Relaxed crystal structures

MnV2O7 (C2/m), relaxed in r2SCAN+U:
{"group": "C2/m", "cell": {"a": 14.079, "b": 3.571, "c": 5.216, "beta": 91.36}, "sites": [["Mn", "2a", 0, 0, 0], ["O", "2b", 0, 0.5, 0], ["V", "4i", 0.1602, 0, 0.5248], ["O", "4i", 0.1172, 0, 0.817], ["O", "4i", 0.071, 0, 0.3139], ["O", "4i", 0.3008, 0, 0.5226]]}

CrVO5 (C2), relaxed in r2SCAN+U:
{"group": "C2", "cell": {"a": 8.897, "b": 4.578, "c": 6.395, "beta": 136.94}, "sites": [["Cr", "2a", 0, 0.1, 0], ["O", "2a", 0, 0.4379, 0], ["V", "2b", 0, 0.2418, 0.5], ["O", "4c", 0.0454, 0.025, 0.7578], ["O", "4c", 0.2777, 0.9635, 0.3233]]}

MnV2O7 (P312), relaxed in r2SCAN+U:
{"group": "P312", "cell": {"a": 4.844, "c": 7.005}, "sites": [["Mn", "1a", 0, 0, 0], ["V", "2h", "1/3", "2/3", 0.2478], ["O", "1d", "1/3", "2/3", 0.5], ["O", "6l", 0.2974, 0.3226, 0.1629]]}

CoV2O7 (R-3), relaxed in r2SCAN+U:
{"group": "R-3", "cell": {"a": 4.986, "c": 20.246}, "sites": [["Co", "3a", 0, 0, 0], ["V", "6c", 0, 0, 0.4128], ["O", "3b", 0, 0, 0.5], ["O", "18f", 0.3451, 0.054, 0.3861]]}

CrVO5 (C2), relaxed in r2SCAN:
{"group": "C2", "cell": {"a": 8.895, "b": 4.568, "c": 6.393, "beta": 136.89}, "sites": [["Cr", "2a", 0, 0.1, 0], ["O", "2a", 0, 0.4384, 0], ["V", "2b", 0, 0.242, 0.5], ["O", "4c", 0.0437, 0.0246, 0.7563], ["O", "4c", 0.2777, 0.9644, 0.3215]]}
